Relaxed structures: R-3c Ti2O3(11-20) on Fm-3m MgO(100)

2 cells of Ti2O3(11-20) on 9 of MgO(100), with [1-100] along [011]; the film is strained by +0.7% and −3.3% in the plane and +1.7% along its normal. The learned potential PET-MAD placed the film on the substrate, for up to three pairs of terminations. DFT then relaxed up to 6 Å on each side of the interface, with the rest of the substrate held and the rest of the film rigid, and the same atoms of each slab alone.

The strained slab of R-3c Ti2O3(11-20) alone (60 O and 40 Ti atoms), relaxed in r2SCAN+rVV10:
100
Lattice="-8.8772 0 0 -2.9591 -8.8772 0 0 0 25.6" pbc="T T F"
O -5.965 -8.108 6.779
O -8.924 -3.67 6.779
O -9.021 -8.073 6.886
O -2.909 -8.143 6.887
O -5.868 -3.704 6.887
O -3.103 -3.635 6.886
Ti -7.423 -7.293 7.566
Ti -7.466 -4.485 7.566
Ti -1.505 -2.855 7.566
Ti -1.548 -0.046 7.566
Ti -10.405 -6.917 7.749
Ti -4.484 -4.86 7.749
Ti -4.487 -2.479 7.749
Ti -7.443 -0.422 7.749
O -8.82 -5.918 8.457
O -6.069 -5.86 8.457
O -2.902 -1.479 8.457
O -9.028 -1.421 8.457
O -3.006 -5.889 8.622
O -5.965 -1.45 8.622
O -10.403 -8.108 9.315
O -4.485 -3.669 9.315
O -7.366 -8.101 9.394
O -4.564 -8.116 9.394
O -7.523 -3.677 9.394
O -1.448 -3.662 9.394
Ti -3.042 -7.144 10.25
Ti -6 -6.835 10.183
Ti -8.89 -4.943 10.183
Ti -6.001 -2.706 10.25
Ti -8.959 -2.397 10.183
Ti -2.971 -0.504 10.183
Ti -2.97 -4.633 10.25
Ti -5.928 -0.195 10.25
O -10.463 -5.909 11.028
O -4.426 -5.869 11.027
O -4.545 -1.47 11.028
O -7.385 -1.431 11.027
O -7.445 -5.889 11.179
O -1.527 -1.45 11.179
O -5.965 -8.108 11.831
O -8.924 -3.669 11.831
O -8.993 -8.117 11.999
O -2.937 -8.1 11.999
O -5.896 -3.661 11.999
O -3.075 -3.678 11.999
Ti -7.432 -7.152 12.802
Ti -10.416 -6.846 12.795
Ti -4.473 -4.933 12.793
Ti -7.457 -4.625 12.8
Ti -1.514 -2.713 12.802
Ti -4.498 -2.407 12.795
Ti -7.432 -0.494 12.793
Ti -1.539 -0.186 12.8
O -8.85 -5.892 13.615
O -6.039 -5.886 13.614
O -2.932 -1.454 13.615
O -8.998 -1.448 13.614
O -3.005 -5.889 13.778
O -5.964 -1.45 13.778
O -10.403 -8.108 14.425
O -4.485 -3.669 14.425
O -7.402 -8.089 14.565
O -4.526 -8.129 14.564
O -7.485 -3.69 14.564
O -1.483 -3.651 14.565
Ti -5.933 -6.867 15.334
Ti -8.953 -4.913 15.334
Ti -8.892 -2.429 15.334
Ti -3.035 -0.474 15.334
Ti -2.994 -7.174 15.404
Ti -3.016 -4.606 15.403
Ti -5.953 -2.735 15.404
Ti -5.975 -0.168 15.403
O -10.49 -5.894 16.217
O -4.397 -5.884 16.215
O -4.572 -1.455 16.217
O -7.356 -1.445 16.215
O -7.444 -5.893 16.287
O -1.526 -1.454 16.287
O -5.966 -8.108 16.994
O -8.925 -3.669 16.994
O -9.063 -8.081 17.179
O -2.865 -8.136 17.175
O -5.824 -3.698 17.175
O -3.145 -3.643 17.179
Ti -7.458 -7.103 17.826
Ti -7.43 -4.673 17.82
Ti -1.539 -2.665 17.826
Ti -1.512 -0.235 17.82
Ti -10.429 -6.672 18.016
Ti -4.457 -5.11 18.013
Ti -4.511 -2.233 18.016
Ti -7.416 -0.672 18.013
O -8.827 -5.906 18.694
O -6.065 -5.867 18.693
O -2.909 -1.467 18.694
O -9.024 -1.429 18.693
O -3.008 -5.893 18.856
O -5.967 -1.454 18.856
